Relaxed structures: Pmmn Ag3Sn(100) on F-43m BAs(111)B

4 cells of Ag3Sn(100) on 12 of BAs(111)B, with [01-2] along [1-21]; the film is strained by −1.8% and −2.8% in the plane and +3.0% along its normal. The learned potential PET-MAD placed the film on the substrate, for up to three pairs of terminations. DFT then relaxed up to 6 Å on each side of the interface, with the rest of the substrate held and the rest of the film rigid, and the same atoms of each slab alone.

The interface (60 Ag, 96 As, 96 B and 20 Sn atoms), relaxed in r2SCAN+rVV10:
272
Lattice="0 11.7097 0 -10.1409 -5.8548 0 0 0 48" pbc="T T F"
As -5.043 -2.898 6.859
As -8.424 2.957 6.859
As -1.663 2.957 6.859
B -6.549 -3.782 8.347
B -9.93 2.073 8.347
B -3.169 2.073 8.347
B -5.053 -1.204 8.411
B -6.967 2.083 8.359
B -0.207 2.083 8.359
B -8.433 4.651 8.411
B -1.673 4.651 8.411
B -3.587 7.938 8.359
B -8.432 -0.959 8.642
B -1.672 -0.959 8.642
B -5.052 4.896 8.642
As -10.099 -5.822 8.871
As -8.44 -2.928 8.871
As -6.718 0.033 8.871
As -3.383 0.029 8.87
As -5.059 2.927 8.871
As -6.764 5.884 8.87
As -3.338 5.888 8.871
As -0.003 5.883 8.87
As -1.679 8.782 8.871
As -5.09 -2.916 9.504
As -8.47 2.939 9.504
As -1.709 2.939 9.504
B -10.138 -5.841 11.076
B -8.453 -2.939 11.093
B -6.758 0.014 11.076
B -3.381 0.015 11.074
B -5.073 2.916 11.093
B -6.762 5.87 11.074
B -3.377 5.869 11.076
B -0.001 5.87 11.074
B -1.692 8.77 11.093
B -8.448 2.915 11.423
B -1.687 2.915 11.423
B -5.067 8.77 11.423
As -6.786 -1.936 11.846
As -5.068 0.97 11.793
As -3.405 3.919 11.846
As -8.448 6.825 11.793
As -1.688 6.825 11.793
As -0.025 9.773 11.846
As -10.119 -1.923 11.851
As -3.358 -1.923 11.851
As -8.451 0.942 11.854
As -1.691 0.942 11.854
As -6.738 3.932 11.851
As -5.071 6.797 11.854
B -8.451 -4.879 13.908
B -6.761 -1.952 13.908
B -3.38 -1.952 13.908
B -8.451 0.976 13.908
B -5.07 0.976 13.908
B -1.69 0.976 13.908
B -6.761 3.903 13.908
B -3.38 3.903 13.908
B 0 3.903 13.908
B -5.07 6.831 13.908
B -1.69 6.831 13.908
B 0 9.758 13.908
As -6.761 -3.903 14.598
As -8.451 -0.976 14.598
As -5.07 -0.976 14.598
As -1.69 -0.976 14.598
As -6.761 1.952 14.598
As -3.38 1.952 14.598
As 0 1.952 14.598
As -8.451 4.879 14.598
As -5.07 4.879 14.598
As -1.69 4.879 14.598
As -3.38 7.807 14.598
As 0 7.807 14.598
B -6.761 -3.903 16.668
B -8.451 -0.976 16.668
B -5.07 -0.976 16.668
B -1.69 -0.976 16.668
B -6.761 1.952 16.668
B -3.38 1.952 16.668
B 0 1.952 16.668
B -8.451 4.879 16.668
B -5.07 4.879 16.668
B -1.69 4.879 16.668
B -3.38 7.807 16.668
B 0 7.806 16.668
As -8.451 -2.927 17.358
As -5.07 -2.927 17.358
As -6.761 0 17.358
As -3.38 0 17.358
As 0 0 17.358
As -8.451 2.927 17.358
As -5.07 2.927 17.358
As -1.69 2.927 17.358
As -6.761 5.855 17.358
As -3.38 5.855 17.358
As 0 5.855 17.358
As -1.69 8.782 17.358
B -8.451 -2.927 19.428
B -5.07 -2.927 19.428
B -6.761 0 19.428
B -3.38 0 19.428
B 0 0 19.428
B -8.451 2.927 19.428
B -5.07 2.927 19.428
B -1.69 2.927 19.428
B -6.761 5.855 19.428
B -3.38 5.855 19.428
B 0 5.855 19.428
B -1.69 8.782 19.428
As -8.451 -4.879 20.118
As -6.761 -1.952 20.118
As -3.38 -1.952 20.118
As -8.451 0.976 20.118
As -5.07 0.976 20.118
As -1.69 0.976 20.118
As -6.761 3.903 20.118
As -3.38 3.903 20.118
As 0 3.903 20.118
As -5.07 6.831 20.118
As -1.69 6.831 20.118
As 0 9.758 20.118
B -8.451 -4.879 22.188
B -6.761 -1.952 22.188
B -3.38 -1.952 22.188
B -8.451 0.976 22.188
B -5.07 0.976 22.188
B -1.69 0.976 22.188
B -6.761 3.903 22.188
B -3.38 3.903 22.188
B 0 3.903 22.188
B -5.07 6.831 22.188
B -1.69 6.831 22.188
B 0 9.758 22.188
As -6.761 -3.903 22.878
As -8.451 -0.976 22.878
As -5.07 -0.976 22.878
As -1.69 -0.976 22.878
As -6.761 1.952 22.878
As -3.38 1.952 22.878
As 0 1.952 22.878
As -8.451 4.879 22.878
As -5.07 4.879 22.878
As -1.69 4.879 22.878
As -3.38 7.807 22.878
As 0 7.806 22.878
B -6.752 -3.899 24.843
B -3.376 1.947 24.84
B -0.002 7.809 24.841
B -10.138 -3.909 24.994
B -8.451 -0.972 24.988
B -5.071 -0.976 25.008
B -6.759 1.945 24.991
B -8.454 4.881 24.992
B -5.062 4.879 24.985
B -1.694 4.881 24.992
B -3.38 7.806 25.007
B -1.692 10.731 24.998
As -8.404 -2.948 25.63
As -8.491 2.902 25.633
As -5.025 2.901 25.623
As -1.729 2.903 25.632
As -6.752 5.901 25.62
As -0.004 5.905 25.632
As -6.763 -0.005 25.678
As -3.377 0.052 25.664
As -3.382 5.857 25.684
As -5.114 8.756 25.673
As -1.643 8.757 25.661
As -0.008 11.703 25.676
B -7.722 -3.342 27.542
B -10.138 0.848 27.538
B -9.168 2.5 27.544
B -4.332 2.513 27.524
B -2.418 2.518 27.542
B -6.747 6.676 27.529
B -3.357 0.906 27.581
B -5.839 8.334 27.599
B -0.902 8.346 27.574
B -6.782 -0.015 27.728
B -3.389 5.848 27.741
B -0.033 11.682 27.73
As -8.521 6.77 28.471
As -8.396 0.937 28.581
As -5.162 0.967 28.604
As -3.385 3.966 28.58
As -1.742 6.771 28.641
As -6.81 -1.881 28.667
As -1.601 0.992 28.672
As -10.088 3.965 28.66
As -5.041 6.733 28.659
Ag -8.414 -2.052 31.009
Ag -0.832 2.255 31.04
Sn -5.926 2.383 30.971
Ag -8.479 3.851 31.029
Sn -0.802 5.149 31.017
Ag -5.918 5.264 30.985
Ag -8.454 0.875 31.141
Ag -3.387 0.854 31.122
Ag -3.358 3.771 31.135
Sn -8.426 6.756 31.13
Ag -5.886 8.133 31.097
Ag -0.867 8.164 31.131
Ag -0.869 11.031 31.127
Ag -5.891 -0.636 31.153
Ag -3.394 6.764 31.179
Sn -3.394 9.652 31.159
Ag -9.324 -3.479 33.526
Ag -9.274 -0.603 33.528
Ag -6.737 0.883 33.469
Ag -4.261 2.317 33.492
Sn -9.305 2.352 33.536
Ag -6.801 3.842 33.547
Ag -1.681 3.752 33.523
Sn -4.231 5.236 33.542
Ag -9.303 5.258 33.528
Ag -6.747 6.706 33.542
Ag -1.674 6.675 33.523
Ag -1.697 9.588 33.55
Sn -6.781 -2.049 33.578
Ag -4.225 -0.58 33.567
Sn -1.712 0.861 33.582
Ag -4.211 8.175 33.555
Ag -8.472 -2.054 35.971
Ag -5.942 -0.6 35.971
Ag -8.458 0.831 35.97
Ag -3.401 0.874 35.971
Sn -5.931 2.317 35.971
Ag -0.872 2.328 35.971
Ag -8.477 3.792 35.971
Ag -3.387 3.759 35.97
Sn -0.86 5.245 35.971
Ag -5.937 5.265 35.971
Sn -8.466 6.708 35.971
Ag -3.407 6.719 35.971
Ag -5.922 8.15 35.97
Ag -0.866 8.192 35.971
Sn -3.395 9.636 35.971
Ag -0.852 11.077 35.97
Ag -9.313 -3.543 38.443
Sn -6.793 -2.051 38.416
Ag -4.242 -0.616 38.443
Ag -6.759 0.879 38.449
Sn -1.722 0.876 38.416
Sn -9.328 2.34 38.416
Ag -6.778 3.775 38.443
Ag -1.688 3.807 38.449
Ag -9.294 5.27 38.449
Sn -4.258 5.268 38.416
Ag -1.707 6.703 38.443
Ag -4.224 8.198 38.449
Ag -9.352 -0.619 38.451
Ag -4.282 2.309 38.451
Ag -6.817 6.7 38.451
Ag -1.747 9.627 38.451
Ag -8.473 -2.079 40.856
Ag -5.926 -0.609 40.853
Ag -8.455 0.832 40.888
Ag -3.403 0.848 40.856
Ag -0.856 2.319 40.853
Ag -8.461 3.782 40.853
Ag -3.385 3.759 40.888
Ag -5.938 5.24 40.856
Ag -3.391 6.71 40.853
Ag -5.92 8.15 40.888
Ag -0.868 8.167 40.856
Ag -0.849 11.078 40.888
Sn -5.922 2.298 41.114
Sn -0.852 5.226 41.114
Sn -8.458 6.689 41.114
Sn -3.387 9.617 41.114

The strained slab of Pmmn Ag3Sn(100) alone (60 Ag and 20 Sn atoms), relaxed in r2SCAN+rVV10:
80
Lattice="0 11.7097 0 -10.1409 -5.8548 0 0 0 24" pbc="T T F"
Sn -7.709 -2.601 7.008
Sn -2.638 0.326 7.008
Sn -5.173 4.717 7.008
Sn -0.103 7.645 7.008
Ag -5.156 -1.168 7.071
Ag -7.707 0.321 7.112
Ag -5.179 1.79 7.117
Ag -0.086 1.759 7.071
Ag -7.691 3.223 7.071
Ag -2.636 3.249 7.112
Ag -0.109 4.718 7.116
Ag -7.714 6.181 7.116
Ag -2.621 6.151 7.071
Ag -5.172 7.64 7.112
Ag -2.643 9.109 7.117
Ag -0.101 10.567 7.112
Ag -8.529 -4.083 9.539
Ag -6.038 -2.636 9.536
Ag -3.459 -1.156 9.539
Ag -0.967 0.292 9.536
Ag -8.573 1.755 9.536
Ag -5.994 3.235 9.539
Ag -3.502 4.683 9.536
Ag -0.924 6.163 9.539
Ag -8.555 -1.158 9.554
Sn -6.029 0.308 9.559
Ag -3.484 1.769 9.554
Sn -0.959 3.235 9.559
Sn -8.565 4.699 9.559
Ag -6.02 6.16 9.554
Sn -3.494 7.626 9.559
Ag -0.949 9.088 9.554
Sn -7.71 -2.611 12.001
Ag -5.167 -1.169 12
Ag -7.716 0.336 12
Sn -2.64 0.316 12.001
Ag -5.186 1.791 12.001
Ag -0.096 1.758 12
Ag -7.702 3.222 12
Ag -2.646 3.264 12
Sn -5.175 4.708 12.001
Ag -0.116 4.718 12.001
Ag -2.631 6.149 12
Ag -7.721 6.182 12.001
Sn -0.104 7.635 12.001
Ag -5.181 7.655 12
Ag -2.651 9.109 12.001
Ag -0.11 10.582 12
Sn -6.037 0.339 14.446
Sn -0.967 3.267 14.446
Sn -8.572 4.731 14.446
Sn -3.502 7.658 14.446
Ag -8.538 -4.049 14.478
Ag -6.061 -2.62 14.481
Ag -8.557 -1.153 14.473
Ag -3.468 -1.121 14.478
Ag -0.991 0.308 14.481
Ag -8.597 1.772 14.481
Ag -3.487 1.774 14.473
Ag -6.003 3.27 14.478
Ag -3.526 4.699 14.481
Ag -6.022 6.165 14.473
Ag -0.933 6.197 14.478
Ag -0.952 9.093 14.473
Ag -5.164 -1.169 16.917
Ag -7.718 0.312 16.886
Ag -5.171 1.782 16.883
Ag -0.094 1.759 16.917
Ag -7.699 3.222 16.917
Ag -2.647 3.239 16.886
Ag -0.1 4.709 16.883
Ag -2.629 6.15 16.917
Ag -7.706 6.173 16.883
Ag -5.183 7.63 16.886
Ag -2.635 9.1 16.883
Ag -0.112 10.557 16.886
Sn -7.702 -2.63 17.143
Sn -2.631 0.298 17.143
Sn -5.167 4.689 17.143
Sn -0.096 7.616 17.143

The interface (60 Ag, 96 As, 96 B and 20 Sn atoms), relaxed in r2SCAN+rVV10:
272
Lattice="0 11.7097 0 -10.1409 -5.8548 0 0 0 46.08" pbc="T T F"
B -8.447 -4.798 6.749
B -10.07 -1.989 6.747
B -6.825 -1.984 6.75
B -5.067 1.057 6.749
B -6.69 3.866 6.747
B -3.445 3.871 6.75
B -1.687 6.912 6.749
B -3.31 9.72 6.747
B -0.064 9.726 6.75
As -8.448 -0.839 6.889
As -1.688 -0.839 6.889
As -10.026 1.893 6.888
As -6.873 1.886 6.891
As -3.265 1.893 6.888
As -0.113 1.885 6.891
As -5.068 5.016 6.889
As -6.646 7.748 6.888
As -3.493 7.74 6.891
As -5.067 -0.972 6.95
As -8.447 4.883 6.95
As -1.687 4.883 6.95
B -8.447 -0.965 9.038
B -1.687 -0.965 9.038
B -10.131 1.949 9.039
B -6.765 1.949 9.038
B -3.371 1.949 9.039
B -0.004 1.949 9.038
B -5.067 4.89 9.038
B -6.751 7.804 9.039
B -3.385 7.804 9.038
B -5.067 -0.973 9.095
B -8.447 4.881 9.095
B -1.687 4.881 9.095
As -8.448 -2.924 9.73
As -10.134 0.005 9.744
As -6.761 0.005 9.744
As -3.373 0.005 9.744
As -0.001 0.005 9.744
As -8.448 2.926 9.744
As -5.068 2.931 9.73
As -1.688 2.926 9.744
As -6.753 5.86 9.744
As -3.381 5.86 9.744
As -5.068 8.781 9.744
As -1.687 8.786 9.73
B -8.451 -2.927 11.802
B -5.07 -2.927 11.802
B -6.761 0 11.802
B -3.38 0 11.802
B 0 0 11.802
B -8.451 2.927 11.802
B -5.07 2.927 11.802
B -1.69 2.927 11.802
B -6.761 5.855 11.802
B -3.38 5.855 11.802
B 0 5.855 11.802
B -1.69 8.782 11.802
As -8.451 -4.879 12.492
As -6.761 -1.952 12.492
As -3.38 -1.952 12.492
As -8.451 0.976 12.492
As -5.07 0.976 12.492
As -1.69 0.976 12.492
As -6.761 3.903 12.492
As -3.38 3.903 12.492
As 0 3.903 12.492
As -5.07 6.831 12.492
As -1.69 6.831 12.492
As 0 9.758 12.492
B -8.451 -4.879 14.562
B -6.761 -1.952 14.562
B -3.38 -1.952 14.562
B -8.451 0.976 14.562
B -5.07 0.976 14.562
B -1.69 0.976 14.562
B -6.761 3.903 14.562
B -3.38 3.903 14.562
B 0 3.903 14.562
B -5.07 6.831 14.562
B -1.69 6.831 14.562
B 0 9.758 14.562
As -6.761 -3.903 15.252
As -8.451 -0.976 15.252
As -5.07 -0.976 15.252
As -1.69 -0.976 15.252
As -6.761 1.952 15.252
As -3.38 1.952 15.252
As 0 1.952 15.252
As -8.451 4.879 15.252
As -5.07 4.879 15.252
As -1.69 4.879 15.252
As -3.38 7.807 15.252
As 0 7.807 15.252
B -6.761 -3.903 17.322
B -8.451 -0.976 17.322
B -5.07 -0.976 17.322
B -1.69 -0.976 17.322
B -6.761 1.952 17.322
B -3.38 1.952 17.322
B 0 1.952 17.322
B -8.451 4.879 17.322
B -5.07 4.879 17.322
B -1.69 4.879 17.322
B -3.38 7.807 17.322
B 0 7.806 17.322
As -8.451 -2.927 18.012
As -5.07 -2.927 18.012
As -6.761 0 18.012
As -3.38 0 18.012
As 0 0 18.012
As -8.451 2.927 18.012
As -5.07 2.927 18.012
As -1.69 2.927 18.012
As -6.761 5.855 18.012
As -3.38 5.855 18.012
As 0 5.855 18.012
As -1.69 8.782 18.012
B -8.451 -2.927 20.082
B -5.07 -2.927 20.082
B -6.761 0 20.082
B -3.38 0 20.082
B 0 0 20.082
B -8.451 2.927 20.082
B -5.07 2.927 20.082
B -1.69 2.927 20.082
B -6.761 5.855 20.082
B -3.38 5.855 20.082
B 0 5.855 20.082
B -1.69 8.782 20.082
As -8.451 -4.879 20.772
As -6.761 -1.952 20.772
As -3.38 -1.952 20.772
As -8.451 0.976 20.772
As -5.07 0.976 20.772
As -1.69 0.976 20.772
As -6.761 3.903 20.772
As -3.38 3.903 20.772
As 0 3.903 20.772
As -5.07 6.831 20.772
As -1.69 6.831 20.772
As 0 9.758 20.772
B -8.458 -4.877 22.841
B -6.758 -1.951 22.846
B -3.386 -1.95 22.848
B -8.445 0.97 22.832
B -5.074 0.971 22.844
B -1.701 0.97 22.826
B -10.136 3.9 22.838
B -6.76 3.906 22.847
B -3.384 3.911 22.841
B -0.004 3.9 22.842
B -5.075 6.837 22.833
B -1.688 6.833 22.842
As -6.763 -3.901 23.526
As -8.45 -0.977 23.523
As -10.124 1.945 23.523
As -6.762 1.946 23.525
As -0.027 1.941 23.519
As -3.383 1.952 23.51
As -8.455 4.884 23.529
As -5.074 4.898 23.535
As -1.69 4.881 23.528
As -3.389 7.807 23.519
As -1.688 10.731 23.517
As -5.074 -0.976 23.564
B -6.759 -3.902 25.598
B -8.446 -0.97 25.595
B -10.093 1.939 25.592
B -6.774 1.942 25.595
B -0.062 1.932 25.586
B -3.377 1.959 25.572
B -8.451 4.885 25.599
B -5.071 4.928 25.613
B -1.694 4.886 25.6
B -3.399 7.8 25.583
B -1.682 10.733 25.59
B -5.087 -0.984 25.69
As -8.498 -2.948 26.203
As -5.075 2.947 26.21
As -1.678 8.756 26.207
As -10.129 -0.025 26.299
As -3.365 0.011 26.271
As -8.412 2.954 26.327
As -1.735 2.952 26.325
As -6.798 5.881 26.325
As -3.349 5.88 26.322
As -5.076 8.76 26.347
As -0.007 11.687 26.329
As -6.784 0.006 26.353
B -8.856 -3.119 28.166
B -5.017 3.185 28.195
B -1.437 8.547 28.181
Ag -7.491 0.297 28.897
Sn -2.777 0.273 28.938
Ag -7.595 3.23 28.911
Ag -2.732 3.268 28.938
Ag -0.083 4.497 28.938
Ag -2.612 6.345 28.895
Ag -7.843 6.369 28.865
Ag -5.05 7.903 28.867
Ag -0.159 10.478 28.945
Ag -0.361 1.583 29.021
Sn -9.981 1.457 29.084
Sn -5.252 5.133 29.205
Ag -5.116 -1.089 29.405
Sn -7.428 -2.485 29.621
Ag -5.163 1.668 29.629
Ag -2.734 9.262 29.649
Sn -8.566 4.73 31.366
Ag -3.456 4.677 31.517
Ag -0.956 6.14 31.483
Ag -0.93 0.292 31.616
Ag -8.54 1.791 31.564
Sn -0.914 3.231 31.597
Ag -8.554 -4.112 31.707
Ag -8.617 -1.094 31.731
Ag -6.03 3.321 31.724
Ag -6.067 6.188 31.685
Sn -3.443 7.558 31.734
Ag -5.867 -2.688 31.812
Ag -3.478 -1.031 31.842
Sn -6.099 0.341 31.848
Ag -3.411 1.87 31.777
Ag -0.873 9.115 31.764
Sn -7.687 -2.603 34.144
Ag -5.144 -1.161 34.144
Ag -7.693 0.345 34.144
Sn -2.617 0.325 34.144
Ag -5.163 1.799 34.144
Ag -0.073 1.766 34.144
Ag -7.679 3.23 34.144
Ag -2.623 3.272 34.144
Sn -5.152 4.716 34.144
Ag -0.093 4.726 34.144
Ag -7.699 6.19 34.144
Ag -2.608 6.157 34.144
Sn -0.082 7.643 34.144
Ag -5.158 7.663 34.144
Ag -2.628 9.117 34.144
Ag -0.087 10.591 34.144
Ag -8.515 -4.041 36.622
Ag -6.038 -2.611 36.624
Ag -8.534 -1.145 36.616
Ag -3.445 -1.113 36.622
Sn -6.014 0.348 36.59
Ag -0.968 0.316 36.624
Ag -8.573 1.78 36.624
Ag -3.464 1.783 36.616
Ag -5.98 3.278 36.622
Sn -0.944 3.275 36.59
Sn -8.549 4.739 36.59
Ag -3.503 4.707 36.624
Ag -5.999 6.174 36.616
Ag -0.91 6.205 36.622
Sn -3.479 7.666 36.59
Ag -0.928 9.101 36.616
Ag -7.695 0.32 39.029
Ag -5.148 1.79 39.026
Ag -2.624 3.247 39.029
Ag -0.077 4.717 39.026
Ag -7.683 6.181 39.026
Ag -5.159 7.638 39.029
Ag -2.612 9.108 39.026
Ag -0.089 10.566 39.029
Ag -5.141 -1.161 39.061
Ag -0.071 1.767 39.061
Ag -7.676 3.231 39.061
Ag -2.606 6.158 39.061
Sn -7.679 -2.622 39.287
Sn -2.608 0.306 39.287
Sn -5.144 4.697 39.287
Sn -0.073 7.624 39.287
